Relaxed structures from a DFT study of an adlayer of CN on Al/Rh-terminated RhAl(110)

They can include metastable forms and reference structures, such as a clean host or a free molecule. Learned potentials proposed many of the starting structures, and made any amorphous part.

A slab (Al32C8N8Rh32), relaxed in rev-vdW-DF2 with the first 32 atoms held:
80
Lattice="10.3569 0 0 -3.4523 9.7646 0 0 0 25" pbc="T T F"
Rh 0.863 1.221 6
Al 3.452 1.221 6
Rh 6.042 1.221 6
Al 8.631 1.221 6
Al 0 3.662 6
Rh 2.589 3.662 6
Al 5.178 3.662 6
Rh 7.768 3.662 6
Rh -0.863 6.103 6
Al 1.726 6.103 6
Rh 4.315 6.103 6
Al 6.905 6.103 6
Al -1.726 8.544 6
Rh 0.863 8.544 6
Al 3.452 8.544 6
Rh 6.042 8.544 6
Al 0 0 8.114
Rh 2.589 0 8.114
Al 5.178 0 8.114
Rh 7.768 0 8.114
Rh -0.863 2.441 8.114
Al 1.726 2.441 8.114
Rh 4.315 2.441 8.114
Al 6.905 2.441 8.114
Al -1.726 4.882 8.114
Rh 0.863 4.882 8.114
Al 3.452 4.882 8.114
Rh 6.042 4.882 8.114
Rh -2.589 7.324 8.114
Al 0 7.324 8.114
Rh 2.589 7.324 8.114
Al 5.179 7.324 8.114
Rh 0.841 1.225 10.218
Al 3.449 1.226 10.2
Rh 6.053 1.201 10.218
Al 8.636 1.219 10.2
Rh 2.601 3.643 10.218
Al -0.004 3.667 10.2
Al 5.184 3.66 10.2
Rh 7.746 3.667 10.218
Rh -0.851 6.084 10.218
Al 1.732 6.101 10.2
Rh 4.293 6.108 10.218
Al 6.901 6.108 10.2
Al -1.72 8.542 10.2
Rh 0.841 8.549 10.218
Al 3.449 8.549 10.2
Rh 6.053 8.525 10.218
Rh 2.672 0.013 12.234
Rh 7.752 0.083 12.235
Rh -0.781 2.454 12.234
Rh 4.3 2.523 12.234
Rh 6.124 4.895 12.234
Rh 0.848 4.965 12.235
Rh 2.672 7.337 12.234
Rh -2.604 7.406 12.234
Al 0.107 0.034 12.604
Al 5.175 0.113 12.605
Al 7.012 2.476 12.605
Al 1.723 2.554 12.604
Al 3.56 4.917 12.605
Al -1.73 4.995 12.605
Al 0.107 7.358 12.605
Al 5.175 7.436 12.604
C 8.724 0.05 13.967
C 2.318 0.918 13.967
C 5.271 2.491 13.967
C -1.135 3.359 13.967
C 1.819 4.932 13.967
C 5.77 5.8 13.967
C -1.633 7.373 13.967
C 2.318 8.241 13.967
N 9.734 0.062 14.595
N 1.992 1.874 14.594
N 6.281 2.503 14.595
N -1.46 4.315 14.595
N 2.829 4.944 14.595
N 5.444 6.757 14.594
N -0.624 7.385 14.595
N 1.992 9.197 14.595

A slab (Al32C8N8Rh32), relaxed in rev-vdW-DF2 with the first 32 atoms held:
80
Lattice="10.3569 0 0 -3.4523 9.7646 0 0 0 25" pbc="T T F"
Rh 0.863 1.221 6
Al 3.452 1.221 6
Rh 6.042 1.221 6
Al 8.631 1.221 6
Al 0 3.662 6
Rh 2.589 3.662 6
Al 5.178 3.662 6
Rh 7.768 3.662 6
Rh -0.863 6.103 6
Al 1.726 6.103 6
Rh 4.315 6.103 6
Al 6.905 6.103 6
Al -1.726 8.544 6
Rh 0.863 8.544 6
Al 3.452 8.544 6
Rh 6.042 8.544 6
Al 0 0 8.114
Rh 2.589 0 8.114
Al 5.178 0 8.114
Rh 7.768 0 8.114
Rh -0.863 2.441 8.114
Al 1.726 2.441 8.114
Rh 4.315 2.441 8.114
Al 6.905 2.441 8.114
Al -1.726 4.882 8.114
Rh 0.863 4.882 8.114
Al 3.452 4.882 8.114
Rh 6.042 4.882 8.114
Rh -2.589 7.324 8.114
Al 0 7.324 8.114
Rh 2.589 7.324 8.114
Al 5.179 7.324 8.114
Rh 0.875 1.201 10.219
Al 3.458 1.219 10.2
Rh 6.019 1.226 10.219
Al 8.628 1.226 10.2
Rh 7.78 3.642 10.22
Al 0.008 3.661 10.199
Rh 2.567 3.667 10.219
Al 5.175 3.667 10.201
Rh -0.885 6.108 10.219
Al 1.723 6.108 10.201
Rh 4.327 6.083 10.218
Al 6.91 6.1 10.2
Al -1.729 8.55 10.201
Rh 0.875 8.525 10.22
Al 3.459 8.542 10.2
Rh 6.02 8.548 10.218
Rh 7.852 0.015 12.234
Rh 2.573 0.084 12.236
Rh -0.877 2.527 12.233
Rh 4.396 2.456 12.235
Rh 0.946 4.899 12.236
Rh 6.025 4.966 12.235
Rh -2.506 7.338 12.234
Rh 2.577 7.406 12.235
Al 5.287 0.035 12.601
Al -0.005 0.117 12.61
Al 1.828 2.475 12.599
Al 6.899 2.554 12.603
Al -1.618 4.919 12.607
Al 3.448 4.995 12.605
Al -0.003 7.438 12.604
Al 5.285 7.358 12.604
C 3.549 0.053 13.966
C 7.498 0.92 13.967
C 0.09 2.493 13.967
C 4.043 3.36 13.969
C 6.996 4.934 13.968
C 0.591 5.804 13.967
C 3.546 7.374 13.969
C -2.86 8.242 13.966
N 4.56 0.067 14.592
N 7.173 1.877 14.594
N 1.098 2.501 14.598
N 3.719 4.317 14.595
N 8.007 4.948 14.595
N 0.263 6.76 14.594
N 4.556 7.384 14.596
N -3.186 9.2 14.592

A slab (Al32C8N8Rh32), relaxed in rev-vdW-DF2 with the first 32 atoms held:
80
Lattice="10.3569 0 0 -3.4523 9.7646 0 0 0 25" pbc="T T F"
Rh 0.863 1.221 6
Al 3.452 1.221 6
Rh 6.042 1.221 6
Al 8.631 1.221 6
Al 0 3.662 6
Rh 2.589 3.662 6
Al 5.178 3.662 6
Rh 7.768 3.662 6
Rh -0.863 6.103 6
Al 1.726 6.103 6
Rh 4.315 6.103 6
Al 6.905 6.103 6
Al -1.726 8.544 6
Rh 0.863 8.544 6
Al 3.452 8.544 6
Rh 6.042 8.544 6
Al 0 0 8.114
Rh 2.589 0 8.114
Al 5.178 0 8.114
Rh 7.768 0 8.114
Rh -0.863 2.441 8.114
Al 1.726 2.441 8.114
Rh 4.315 2.441 8.114
Al 6.905 2.441 8.114
Al -1.726 4.882 8.114
Rh 0.863 4.882 8.114
Al 3.452 4.882 8.114
Rh 6.042 4.882 8.114
Rh -2.589 7.324 8.114
Al 0 7.324 8.114
Rh 2.589 7.324 8.114
Al 5.179 7.324 8.114
Rh 0.871 1.218 10.204
Al 3.461 1.21 10.193
Rh 6.016 1.229 10.205
Al 8.619 1.213 10.204
Al -0.001 3.663 10.234
Al 5.169 3.668 10.195
Rh 7.778 3.659 10.212
Al 1.726 6.1 10.235
Rh 4.322 6.083 10.22
Al 6.913 6.104 10.197
Al -1.733 8.55 10.197
Rh 0.874 8.527 10.192
Rh 6.046 8.534 10.206
Al 3.472 8.551 10.21
Rh 2.546 3.691 10.271
Rh -0.847 6.084 10.251
Rh 2.595 0.05 12.233
Rh 4.393 2.448 12.222
Rh 9.491 2.354 12.245
Rh 6.039 4.959 12.223
Rh -2.523 7.339 12.235
Rh 2.571 7.426 12.243
Rh 4.361 9.755 12.19
Al 1.799 2.353 12.407
Al 6.844 2.472 12.436
Al -0.013 7.428 12.43
Al -1.682 4.862 12.522
Rh 0.854 4.891 12.495
Al 3.453 5.026 12.548
Al 0.03 0.058 12.641
Al 5.277 7.346 12.566
Al 5.28 0.038 12.672
C 8.416 1.883 13.862
C 4.108 3.432 13.919
C 7.028 4.89 13.943
C 3.533 0.069 13.995
C 1.022 3.542 13.955
C 0.502 6.121 14.035
C 3.563 7.558 13.965
C -2.819 8.221 14.002
N 7.344 1.662 14.352
N 3.837 4.425 14.514
N 4.6 7.613 14.547
N 4.543 0.11 14.62
N 8.035 4.852 14.575
N -3.117 9.194 14.618
N 1.284 2.695 14.737
N 0.198 6.866 14.896

A slab (Al32C8N8Rh32), relaxed in rev-vdW-DF2 with the first 32 atoms held:
80
Lattice="10.3569 0 0 -3.4523 9.7646 0 0 0 25" pbc="T T F"
Rh 0.863 1.221 6
Al 3.452 1.221 6
Rh 6.042 1.221 6
Al 8.631 1.221 6
Al 0 3.662 6
Rh 2.589 3.662 6
Al 5.178 3.662 6
Rh 7.768 3.662 6
Rh -0.863 6.103 6
Al 1.726 6.103 6
Rh 4.315 6.103 6
Al 6.905 6.103 6
Al -1.726 8.544 6
Rh 0.863 8.544 6
Al 3.452 8.544 6
Rh 6.042 8.544 6
Al 0 0 8.114
Rh 2.589 0 8.114
Al 5.178 0 8.114
Rh 7.768 0 8.114
Rh -0.863 2.441 8.114
Al 1.726 2.441 8.114
Rh 4.315 2.441 8.114
Al 6.905 2.441 8.114
Al -1.726 4.882 8.114
Rh 0.863 4.882 8.114
Al 3.452 4.882 8.114
Rh 6.042 4.882 8.114
Rh -2.589 7.324 8.114
Al 0 7.324 8.114
Rh 2.589 7.324 8.114
Al 5.179 7.324 8.114
Al 3.455 1.216 10.198
Rh 6.051 1.196 10.215
Al 8.634 1.243 10.21
Rh 0.831 1.253 10.237
Al 5.205 3.648 10.214
Rh 7.766 3.643 10.181
Al -0.008 3.673 10.225
Rh 2.611 3.654 10.232
Rh -0.847 6.086 10.196
Al 1.731 6.095 10.202
Rh 4.309 6.098 10.244
Al 6.921 6.096 10.208
Al -1.742 8.54 10.17
Rh 0.863 8.539 10.21
Al 3.445 8.549 10.208
Rh 6.019 8.553 10.218
Rh -0.913 9.754 12.131
Rh 7.761 0.097 12.247
Rh 6.221 4.83 12.246
Rh 0.812 4.99 12.246
Rh -2.587 7.35 12.15
Rh 2.646 7.33 12.23
Rh 4.315 2.485 12.266
Rh 9.41 2.565 12.282
Al 5.117 0.088 12.528
Al 1.838 2.468 12.535
Al 0.016 7.323 12.479
Al 3.625 4.895 12.593
Al 5.134 7.448 12.557
Al 10.29 0.072 12.669
Al 7.002 2.462 12.914
Al -1.672 4.934 13.009
C -1.251 8.25 13.81
C 0.129 2.337 13.92
C 1.86 4.952 13.92
C 5.884 5.843 13.901
C 2.145 8.219 13.934
N -2.246 8.95 13.939
C 8.407 0.089 14.132
C 5.128 2.434 14.071
N 1.161 2.2 14.502
N 2.89 4.946 14.517
N 5.557 6.838 14.47
N 1.723 9.147 14.546
N 6.104 2.502 14.75
C -1.515 5.234 14.93
N 8.867 0.156 15.212
N -1.344 5.459 16.062

A slab (Al32C10N10Rh32), relaxed in rev-vdW-DF2 with the first 32 atoms held:
84
Lattice="10.3569 0 0 -3.4523 9.7646 0 0 0 25" pbc="T T F"
Rh 0.863 1.221 6
Al 3.452 1.221 6
Rh 6.042 1.221 6
Al 8.631 1.221 6
Al 0 3.662 6
Rh 2.589 3.662 6
Al 5.178 3.662 6
Rh 7.768 3.662 6
Rh -0.863 6.103 6
Al 1.726 6.103 6
Rh 4.315 6.103 6
Al 6.905 6.103 6
Al -1.726 8.544 6
Rh 0.863 8.544 6
Al 3.452 8.544 6
Rh 6.042 8.544 6
Al 0 0 8.114
Rh 2.589 0 8.114
Al 5.178 0 8.114
Rh 7.768 0 8.114
Rh -0.863 2.441 8.114
Al 1.726 2.441 8.114
Rh 4.315 2.441 8.114
Al 6.905 2.441 8.114
Al -1.726 4.882 8.114
Rh 0.863 4.882 8.114
Al 3.452 4.882 8.114
Rh 6.042 4.882 8.114
Rh -2.589 7.324 8.114
Al 0 7.324 8.114
Rh 2.589 7.324 8.114
Al 5.179 7.324 8.114
Al 3.432 1.218 10.194
Rh 6.015 1.245 10.186
Al 8.605 1.204 10.17
Rh 2.568 3.666 10.208
Al 5.181 3.669 10.199
Rh -0.848 6.093 10.207
Al 1.746 6.145 10.157
Al 6.921 6.083 10.188
Al 3.446 8.53 10.172
Rh 6.069 8.514 10.191
Al -1.717 8.557 10.196
Rh 0.884 1.222 10.303
Al -0.011 3.653 10.3
Rh 7.742 3.684 10.272
Rh 4.368 6.078 10.256
Rh 0.818 8.566 10.268
Rh 4.253 9.707 12.138
Rh 4.327 2.414 12.203
Rh 1.063 5.111 12.21
Rh -2.577 7.333 12.195
Rh 9.282 2.158 12.319
Rh 2.628 7.452 12.315
Al 5.218 0.064 12.433
Al 3.471 4.888 12.381
Rh 6.039 4.868 12.421
Al 8.593 4.95 12.406
Rh -0.872 9.758 12.43
Al 1.849 2.462 12.549
Al 5.331 7.317 12.49
Al 6.823 9.66 12.469
Al 6.742 2.407 12.642
Al -0.048 7.337 12.579
C -0.425 3.987 13.476
N 0.52 3.242 13.654
C 3.817 8.077 13.777
C 8.222 1.529 13.892
C 1.456 6.351 13.868
C 1.353 0.344 13.982
C 4.834 5.282 13.982
C 0.355 9.388 13.984
C 3.576 2.603 14.06
C 7.086 4.389 14.072
C -1.873 7.08 14.055
N 4.827 8.169 14.413
N 7.252 1.457 14.58
N 0.509 0.352 14.804
N 1.173 9.408 14.832
N 4.244 5.356 14.997
N 2.996 2.639 15.082
N 1.406 6.345 15.051
N -1.395 7.024 15.127
N 7.519 4.268 15.156

A slab (Al32C10N10Rh32), relaxed in rev-vdW-DF2 with the first 32 atoms held:
84
Lattice="10.3569 0 0 -3.4523 9.7646 0 0 0 25" pbc="T T F"
Rh 0.863 1.221 6
Al 3.452 1.221 6
Rh 6.042 1.221 6
Al 8.631 1.221 6
Al 0 3.662 6
Rh 2.589 3.662 6
Al 5.178 3.662 6
Rh 7.768 3.662 6
Rh -0.863 6.103 6
Al 1.726 6.103 6
Rh 4.315 6.103 6
Al 6.905 6.103 6
Al -1.726 8.544 6
Rh 0.863 8.544 6
Al 3.452 8.544 6
Rh 6.042 8.544 6
Al 0 0 8.114
Rh 2.589 0 8.114
Al 5.178 0 8.114
Rh 7.768 0 8.114
Rh -0.863 2.441 8.114
Al 1.726 2.441 8.114
Rh 4.315 2.441 8.114
Al 6.905 2.441 8.114
Al -1.726 4.882 8.114
Rh 0.863 4.882 8.114
Al 3.452 4.882 8.114
Rh 6.042 4.882 8.114
Rh -2.589 7.324 8.114
Al 0 7.324 8.114
Rh 2.589 7.324 8.114
Al 5.179 7.324 8.114
Rh 7.72 3.663 10.07
Al 3.46 1.239 10.181
Rh 6.02 1.199 10.165
Al 8.606 1.235 10.217
Al -0.056 3.629 10.207
Al 5.207 3.656 10.183
Rh -0.85 6.099 10.189
Al 6.918 6.085 10.236
Al -1.726 8.525 10.184
Rh 0.852 8.522 10.235
Al 3.446 8.561 10.223
Rh 0.815 1.254 10.275
Rh 2.58 3.669 10.314
Al 1.726 6.073 10.321
Rh 4.317 6.112 10.309
Rh 6.049 8.547 10.25
Rh 2.646 0.023 12.191
Rh -2.562 7.374 12.238
Rh 7.623 0.223 12.269
Rh 4.539 2.398 12.268
Rh 8.864 2.715 12.26
Rh 6.444 4.644 12.309
Rh 0.323 4.77 12.353
Rh 2.751 7.505 12.384
Al 0.14 0.036 12.495
Al 3.961 4.793 12.48
Al 0.096 7.286 12.461
Al 5.104 0.028 12.571
Al 2.089 2.39 12.555
Al 5.229 7.623 12.6
C 1.724 5.724 13.275
Al 6.732 2.337 13.602
C -0.167 2.864 13.628
Al 8.521 5.019 13.588
N 2.849 5.643 13.734
C 5.889 5.739 13.817
C 8.76 0.085 13.855
N 0.989 3.082 13.93
C -1.542 7.384 13.953
C 2.454 0.531 14.113
C 2.465 8.538 14.066
C 4.307 2.987 14.162
N 9.814 0.011 14.407
N 5.491 6.729 14.352
N -0.477 7.463 14.482
N 2.035 9.346 14.815
N 4.228 3.442 15.242
N 2.371 0.778 15.256
C 7.117 2.063 15.463
C 8.592 4.903 15.505
N 7.461 1.739 16.528
N -1.671 4.938 16.667

A slab (Al32C10N10Rh32), relaxed in rev-vdW-DF2 with the first 32 atoms held:
84
Lattice="10.3569 0 0 -3.4523 9.7646 0 0 0 25" pbc="T T F"
Rh 0.863 1.221 6
Al 3.452 1.221 6
Rh 6.042 1.221 6
Al 8.631 1.221 6
Al 0 3.662 6
Rh 2.589 3.662 6
Al 5.178 3.662 6
Rh 7.768 3.662 6
Rh -0.863 6.103 6
Al 1.726 6.103 6
Rh 4.315 6.103 6
Al 6.905 6.103 6
Al -1.726 8.544 6
Rh 0.863 8.544 6
Al 3.452 8.544 6
Rh 6.042 8.544 6
Al 0 0 8.114
Rh 2.589 0 8.114
Al 5.178 0 8.114
Rh 7.768 0 8.114
Rh -0.863 2.441 8.114
Al 1.726 2.441 8.114
Rh 4.315 2.441 8.114
Al 6.905 2.441 8.114
Al -1.726 4.882 8.114
Rh 0.863 4.882 8.114
Al 3.452 4.882 8.114
Rh 6.042 4.882 8.114
Rh -2.589 7.324 8.114
Al 0 7.324 8.114
Rh 2.589 7.324 8.114
Al 5.179 7.324 8.114
Rh 7.731 3.661 10.096
Al 3.461 1.243 10.17
Rh 6.02 1.199 10.172
Al 8.601 1.209 10.204
Al 5.222 3.664 10.217
Rh -0.848 6.084 10.199
Al -1.742 8.52 10.191
Rh 0.843 8.533 10.209
Al 3.435 8.544 10.203
Rh 6.035 8.546 10.246
Rh 0.814 1.261 10.255
Al -0.038 3.648 10.279
Rh 2.579 3.665 10.273
Al 1.726 6.07 10.271
Rh 4.318 6.093 10.329
Al 6.917 6.078 10.279
Rh 2.61 0.046 12.185
Rh -2.57 7.355 12.214
Rh 7.591 0.134 12.27
Rh 4.519 2.387 12.269
Rh 8.832 2.592 12.251
Rh 2.661 7.444 12.321
Al 0.05 7.327 12.368
Al 0.105 0.038 12.477
Al 2.036 2.422 12.472
Rh 6.677 4.548 12.459
Rh -0.035 4.79 12.532
Al 5.182 7.587 12.517
Al 1.634 9.753 12.522
Al 4.09 4.792 12.576
C 1.528 5.669 13.209
N 2.691 5.557 13.549
Al 6.717 2.189 13.587
C -0.206 2.737 13.623
C 5.887 5.666 13.804
N 0.945 2.99 13.911
C 5.264 9.715 13.86
C -1.062 7.323 14.042
C 2.319 8.402 14.05
C 4.159 3.01 14.131
C 2.496 0.329 14.15
Al 8.348 5.021 14.223
N 5.326 6.632 14.245
N 6.325 9.635 14.4
N -2.007 6.945 14.668
N 1.95 8.984 15.008
N 4.018 3.508 15.186
N 2.444 0.448 15.316
C 6.869 2.002 15.492
C -1.325 4.338 15.875
N 6.992 1.808 16.635
N -0.708 4.035 16.817

A slab (Al32C12N12Rh32), relaxed in rev-vdW-DF2 with the first 32 atoms held:
88
Lattice="10.3569 0 0 -3.4523 9.7646 0 0 0 25" pbc="T T F"
Rh 0.863 1.221 6
Al 3.452 1.221 6
Rh 6.042 1.221 6
Al 8.631 1.221 6
Al 0 3.662 6
Rh 2.589 3.662 6
Al 5.178 3.662 6
Rh 7.768 3.662 6
Rh -0.863 6.103 6
Al 1.726 6.103 6
Rh 4.315 6.103 6
Al 6.905 6.103 6
Al -1.726 8.544 6
Rh 0.863 8.544 6
Al 3.452 8.544 6
Rh 6.042 8.544 6
Al 0 0 8.114
Rh 2.589 0 8.114
Al 5.178 0 8.114
Rh 7.768 0 8.114
Rh -0.863 2.441 8.114
Al 1.726 2.441 8.114
Rh 4.315 2.441 8.114
Al 6.905 2.441 8.114
Al -1.726 4.882 8.114
Rh 0.863 4.882 8.114
Al 3.452 4.882 8.114
Rh 6.042 4.882 8.114
Rh -2.589 7.324 8.114
Al 0 7.324 8.114
Rh 2.589 7.324 8.114
Al 5.179 7.324 8.114
Al 8.598 1.179 10.133
Al 1.753 6.147 10.125
Rh 0.894 1.206 10.249
Al 3.45 1.222 10.199
Rh 5.993 1.254 10.242
Rh 2.617 3.635 10.245
Al 5.177 3.661 10.211
Rh 7.738 3.68 10.245
Rh -0.894 6.128 10.241
Rh 4.359 6.069 10.244
Al 6.905 6.102 10.198
Al -1.727 8.548 10.211
Al 3.452 8.543 10.169
Rh 6.09 8.511 10.243
Rh 0.818 8.577 10.242
Al -0.002 3.662 10.262
Rh 9.312 2.158 12.197
Rh 1.06 5.139 12.17
Rh 2.643 7.394 12.211
Rh 4.265 9.687 12.188
Rh 4.322 2.44 12.345
Rh 6.036 4.88 12.349
Rh -2.588 7.329 12.348
Rh -0.859 9.758 12.346
Al 1.772 2.41 12.403
Al 8.571 4.927 12.36
Al 6.909 2.395 12.541
Al 3.461 4.928 12.543
Al 0.045 7.334 12.538
Al 5.148 7.345 12.47
Al 1.76 9.741 12.468
Al 6.866 9.739 12.544
C -0.45 3.986 13.399
N 0.534 3.29 13.519
C 3.444 8.525 13.806
C 8.696 1.338 13.935
C 5.354 1.693 13.927
C 5.016 5.63 13.936
C 1.678 6.053 13.888
C 6.722 8.046 13.934
C 0.189 9.04 13.929
C 1.584 0.67 13.957
C 3.351 3.174 13.955
C 7.02 4.156 13.956
C -1.571 6.647 13.952
N 1.226 0.93 15.047
N 5.71 1.436 15.021
N 2.986 3.434 15.042
N 7.403 3.912 15.04
N 4.658 5.899 15.026
N -1.201 6.369 15.034
N 6.357 8.3 15.026
N 3.475 8.573 14.986
N 0.559 8.794 15.021
N 8.656 1.261 15.108
N 1.702 6.069 15.066

A slab (Al32C12N12Rh32), relaxed in rev-vdW-DF2 with the first 32 atoms held:
88
Lattice="10.3569 0 0 -3.4523 9.7646 0 0 0 25" pbc="T T F"
Rh 0.863 1.221 6
Al 3.452 1.221 6
Rh 6.042 1.221 6
Al 8.631 1.221 6
Al 0 3.662 6
Rh 2.589 3.662 6
Al 5.178 3.662 6
Rh 7.768 3.662 6
Rh -0.863 6.103 6
Al 1.726 6.103 6
Rh 4.315 6.103 6
Al 6.905 6.103 6
Al -1.726 8.544 6
Rh 0.863 8.544 6
Al 3.452 8.544 6
Rh 6.042 8.544 6
Al 0 0 8.114
Rh 2.589 0 8.114
Al 5.178 0 8.114
Rh 7.768 0 8.114
Rh -0.863 2.441 8.114
Al 1.726 2.441 8.114
Rh 4.315 2.441 8.114
Al 6.905 2.441 8.114
Al -1.726 4.882 8.114
Rh 0.863 4.882 8.114
Al 3.452 4.882 8.114
Rh 6.042 4.882 8.114
Rh -2.589 7.324 8.114
Al 0 7.324 8.114
Rh 2.589 7.324 8.114
Al 5.179 7.324 8.114
Rh 0.837 1.239 10.23
Al 3.455 1.225 10.195
Rh 6.015 1.239 10.23
Al 8.634 1.225 10.195
Rh 2.615 3.643 10.23
Rh 7.794 3.643 10.23
Al -0.003 3.657 10.195
Al 5.175 3.657 10.195
Rh -0.889 6.121 10.23
Al 1.729 6.107 10.195
Rh 4.289 6.122 10.23
Al 6.908 6.107 10.195
Al -1.729 8.54 10.195
Rh 0.889 8.525 10.23
Al 3.449 8.54 10.195
Rh 6.068 8.526 10.23
Rh 2.589 0 12.192
Rh 7.768 0 12.192
Rh 0.863 4.882 12.192
Rh 6.041 4.882 12.192
Rh -0.863 2.441 12.326
Rh 4.315 2.441 12.326
Rh -2.589 7.323 12.326
Rh 2.589 7.323 12.326
Al 0.001 0.002 12.529
Al 1.728 2.443 12.529
Al 6.903 2.44 12.528
Al 3.453 4.884 12.529
Al 8.63 4.88 12.528
Al -0.002 7.322 12.528
Al 5.18 7.325 12.528
Al 1.725 9.762 12.528
C 0.154 1.733 13.926
C 5.322 1.719 13.926
C 8.477 3.15 13.926
C 3.308 3.163 13.927
C -1.582 6.601 13.926
C 3.606 6.614 13.926
C 1.573 8.033 13.926
C 6.761 8.046 13.926
C 2.589 -0.001 14.156
C 7.768 0 14.156
C 0.863 4.882 14.156
C 6.042 4.883 14.156
N 5.568 1.529 15.066
N 0.415 1.565 15.066
N 8.216 3.318 15.066
N 3.063 3.352 15.066
N -1.337 6.411 15.066
N 3.866 6.446 15.066
N 1.313 8.201 15.066
N 6.515 8.235 15.066
N 7.768 0 15.328
N 0.864 4.883 15.328
N 6.042 4.883 15.328
N -0.864 9.763 15.328

A slab (Al32C13N13Rh32), relaxed in rev-vdW-DF2 with the first 32 atoms held:
90
Lattice="10.3569 0 0 -3.4523 9.7646 0 0 0 25" pbc="T T F"
Rh 0.863 1.221 6
Al 3.452 1.221 6
Rh 6.042 1.221 6
Al 8.631 1.221 6
Al 0 3.662 6
Rh 2.589 3.662 6
Al 5.178 3.662 6
Rh 7.768 3.662 6
Rh -0.863 6.103 6
Al 1.726 6.103 6
Rh 4.315 6.103 6
Al 6.905 6.103 6
Al -1.726 8.544 6
Rh 0.863 8.544 6
Al 3.452 8.544 6
Rh 6.042 8.544 6
Al 0 0 8.114
Rh 2.589 0 8.114
Al 5.178 0 8.114
Rh 7.768 0 8.114
Rh -0.863 2.441 8.114
Al 1.726 2.441 8.114
Rh 4.315 2.441 8.114
Al 6.905 2.441 8.114
Al -1.726 4.882 8.114
Rh 0.863 4.882 8.114
Al 3.452 4.882 8.114
Rh 6.042 4.882 8.114
Rh -2.589 7.324 8.114
Al 0 7.324 8.114
Rh 2.589 7.324 8.114
Al 5.179 7.324 8.114
Rh 7.763 3.657 10.149
Rh 0.856 1.232 10.21
Al 3.433 1.224 10.203
Al 8.616 1.206 10.178
Al 5.165 3.645 10.181
Al 0.01 3.685 10.174
Al 1.746 6.087 10.217
Al 6.917 6.106 10.167
Rh 0.899 8.506 10.248
Al 3.471 8.526 10.199
Al -1.724 8.566 10.184
Rh 6.044 1.209 10.264
Rh 2.57 3.679 10.293
Rh -0.844 6.106 10.261
Rh 4.311 6.11 10.251
Rh 6.024 8.559 10.264
Rh 9.442 2.484 12.13
Rh 6.004 4.882 12.142
Rh -0.861 9.762 12.19
Rh 4.35 2.473 12.335
Rh 2.634 7.287 12.341
Rh 7.753 7.294 12.29
Al 1.807 9.683 12.327
Rh 0.839 4.892 12.357
Rh 4.329 9.762 12.352
Al -0.013 0.046 12.484
Al 1.654 2.492 12.538
Al 8.537 4.804 12.458
Al 0.03 7.311 12.466
Al 5.245 7.32 12.513
Al 6.94 2.461 12.561
Al 3.47 4.802 12.765
C 4.113 0.878 13.676
C 6.867 4.179 13.834
C -1.397 8.106 13.792
C -0.38 5.42 13.879
C 3.744 6.643 13.922
C 1.102 0.794 13.962
C 6.916 0.822 13.977
C 6.819 6.843 14.002
C 1.591 7.741 14.001
C 5.355 9.233 13.995
C 9.441 2.515 14.109
C 4.303 3.322 14.149
C 1.717 4.478 14.115
N 1.747 1.704 14.368
N 4.093 0.562 14.816
N 7.181 3.853 14.923
N -0.969 5.524 14.895
N -1.392 8.46 14.919
N 4.038 6.416 15.043
N 6.677 1.198 15.065
N 6.656 6.602 15.137
N 1.302 7.734 15.139
N 5.784 9.201 15.089
N -0.865 2.491 15.278
N 4.414 3.579 15.286
N 1.856 4.49 15.281

A slab (Al32C13N13Rh32), relaxed in rev-vdW-DF2 with the first 32 atoms held:
90
Lattice="10.3569 0 0 -3.4523 9.7646 0 0 0 25" pbc="T T F"
Rh 0.863 1.221 6
Al 3.452 1.221 6
Rh 6.042 1.221 6
Al 8.631 1.221 6
Al 0 3.662 6
Rh 2.589 3.662 6
Al 5.178 3.662 6
Rh 7.768 3.662 6
Rh -0.863 6.103 6
Al 1.726 6.103 6
Rh 4.315 6.103 6
Al 6.905 6.103 6
Al -1.726 8.544 6
Rh 0.863 8.544 6
Al 3.452 8.544 6
Rh 6.042 8.544 6
Al 0 0 8.114
Rh 2.589 0 8.114
Al 5.178 0 8.114
Rh 7.768 0 8.114
Rh -0.863 2.441 8.114
Al 1.726 2.441 8.114
Rh 4.315 2.441 8.114
Al 6.905 2.441 8.114
Al -1.726 4.882 8.114
Rh 0.863 4.882 8.114
Al 3.452 4.882 8.114
Rh 6.042 4.882 8.114
Rh -2.589 7.324 8.114
Al 0 7.324 8.114
Rh 2.589 7.324 8.114
Al 5.179 7.324 8.114
Rh 0.86 1.232 10.157
Al 3.46 1.244 10.186
Al 8.627 1.194 10.164
Al 0.017 3.678 10.17
Al 5.184 3.656 10.213
Rh 7.755 3.662 10.191
Rh -0.847 6.082 10.248
Al 1.711 6.124 10.203
Al 6.904 6.089 10.21
Al 3.433 8.547 10.21
Al -1.736 8.55 10.164
Rh 6.055 1.206 10.277
Rh 2.582 3.68 10.269
Rh 4.325 6.108 10.3
Rh 0.866 8.543 10.253
Rh 6.02 8.534 10.251
Rh -0.827 2.415 12.127
Rh 2.618 0.018 12.151
Rh 4.257 2.421 12.341
Rh 6.09 4.796 12.343
Al 3.326 4.961 12.338
Rh -2.555 7.399 12.261
Rh 2.545 7.366 12.346
Rh 4.337 9.753 12.319
Al 7 2.373 12.422
Al 8.6 4.78 12.408
Rh 0.817 4.894 12.354
Al 0.083 0.081 12.471
Al -0.059 7.341 12.486
Al 5.149 7.354 12.459
Al 1.679 2.442 12.597
Al 5.142 0.094 12.738
C 4.486 4.07 13.715
C 1.752 0.706 13.846
C 6.528 6.507 13.758
C 7.025 3.884 13.901
C -0.356 5.317 13.926
C 1.448 8.035 13.923
C 5.523 9.213 13.865
C 6.916 0.597 14.023
C 1.662 4.118 14.013
C 3.582 6.927 14.014
C -1.608 7.811 13.987
C -0.835 2.361 14.095
C 4.307 1.579 14.157
N 1.456 1.057 14.933
N 4.439 4.306 14.874
N -0.964 5.298 14.934
N 6.536 6.367 14.93
N 6.118 9.154 14.879
N 7.139 3.461 14.995
N 1.183 8.284 15.047
N 1.864 3.78 15.12
N -1.423 8.028 15.124
N 6.795 0.663 15.191
N 3.844 6.941 15.157
N 4.194 1.325 15.295
N 9.516 2.326 15.264
